Relaxed surfaces of Ba4Nb2O9 (P2/c)

Miller indices refer to the conventional cell with roughly a = 7.3 Å, b = 10.3 Å, c = 7.3 Å, beta = 109.0°. A slab's termination, or an adsorbate's site, needn't be the most stable one. Unless it was free, the lattice is the bulk crystal's, which may come from another functional.

A (010) slab (16 Ba, 8 Nb and 36 O atoms), relaxed in r2SCAN:
60
Lattice="7.3294 0 0 2.4428 6.9279 0 0 0 34.4308" pbc="T T F"
Ba 5.708 0.142 8.085
O 0.611 1.732 8.13
Ba 2.842 3.322 8.085
O 3.21 0.72 8.757
O 5.341 2.744 8.757
O 7.783 4.579 8.819
O 3.21 5.813 8.819
Nb 1.504 0.456 9.514
Nb 7.047 3.008 9.514
O 6.848 0.889 10.331
O 1.703 2.575 10.331
Ba 4.275 1.732 11.225
O 6.506 3.509 11.281
O 4.488 6.883 11.281
Ba 1.832 5.196 11.435
Ba 0.611 1.732 12.775
O 5.231 0.025 12.926
O 3.32 3.439 12.926
Ba 5.497 5.196 13.041
O 8.097 4.357 13.883
O 2.896 6.035 13.883
Nb 2.711 3.957 14.66
Nb 8.283 6.435 14.66
O 6.499 1.069 15.441
O 2.051 2.395 15.441
O 4.361 4.177 15.557
O 6.632 6.215 15.557
O 1.832 5.196 16.146
Ba 6.867 3.541 16.336
Ba 4.127 6.851 16.336
Ba 5.645 0.077 18.095
Ba 2.906 3.387 18.095
O 0.611 1.732 18.285
O 3.14 0.713 18.873
O 5.411 2.751 18.873
O 7.721 4.533 18.99
O 3.273 5.859 18.99
Nb 1.489 0.493 19.771
Nb 7.062 2.971 19.771
O 6.876 0.893 20.548
O 1.675 2.571 20.548
Ba 4.275 1.732 21.39
O 6.452 3.489 21.505
O 4.541 6.903 21.505
Ba 1.832 5.196 21.656
Ba 0.611 1.732 22.996
O 5.284 0.045 23.15
O 3.267 3.419 23.15
Ba 5.497 5.196 23.206
O 8.069 4.353 24.099
O 2.924 6.039 24.099
Nb 2.725 3.92 24.917
Nb 8.269 6.472 24.917
O 6.562 1.115 25.612
O 1.989 2.349 25.612
O 4.432 4.184 25.673
O 6.562 6.208 25.673
Ba 6.93 3.606 26.346
O 1.832 5.196 26.301
Ba 4.064 6.786 26.346

A (011) slab (16 Ba, 8 Nb and 36 O atoms), relaxed in r2SCAN:
60
Lattice="7.3294 0 0 2.4428 12.32 0 0 0 27.0215" pbc="T T F"
O 5.465 4.511 7.962
O 5.162 9.027 8.33
Ba 7.584 3.019 8.452
O 6.549 11.797 8.942
Ba 6.498 6.901 8.97
O 2.776 3.526 9.224
Nb 4.545 4.094 9.516
O 7.757 9.289 9.595
Nb 5.901 10.213 9.582
O 5.425 2.265 9.721
Ba 3.079 8.33 9.807
O 4.117 5.889 10.129
O 4.206 10.831 10.317
Ba 8.923 11.783 10.309
O 6.662 4.499 10.412
O 0.586 1.993 10.815
Ba 3.149 1.063 10.916
O 5.631 8.362 11.029
O 8.202 7.091 11.145
Nb 6.332 2.724 11.622
Ba 1.838 4.757 11.553
O 6.745 10.707 11.556
O 4.432 3.606 11.696
Nb 7.589 8.805 11.743
O 1.943 9.674 12.004
O 5.656 1.155 12.394
Ba 5.489 6.066 12.504
Ba 4.451 10.005 12.952
O 6.956 3.759 13.089
O 2.78 0.51 13.529
O 6.993 8.547 13.493
O 2.817 5.297 13.932
Ba 7.765 11.372 14.069
Ba 4.284 2.991 14.518
O 4.118 7.902 14.627
O 2.943 11.703 15.017
Nb 2.184 0.252 15.278
O 5.341 5.451 15.326
Nb 3.441 6.333 15.399
Ba 7.935 4.299 15.469
O 5.471 10.67 15.466
O 1.572 1.966 15.877
O 4.142 0.695 15.993
Ba 6.624 7.994 16.106
O 1.858 7.064 16.206
O 3.111 4.558 16.609
Ba 3.293 9.594 16.713
O 8.01 10.546 16.704
O 5.656 3.168 16.892
Ba 6.694 0.726 17.214
O 4.348 6.792 17.301
Nb 6.315 11.164 17.44
O 4.459 12.088 17.426
Nb 5.228 4.963 17.506
O 6.997 5.531 17.797
Ba 3.275 2.156 18.052
O 5.667 9.58 18.08
Ba 2.189 6.038 18.569
O 4.611 0.029 18.691
O 4.309 4.545 19.059
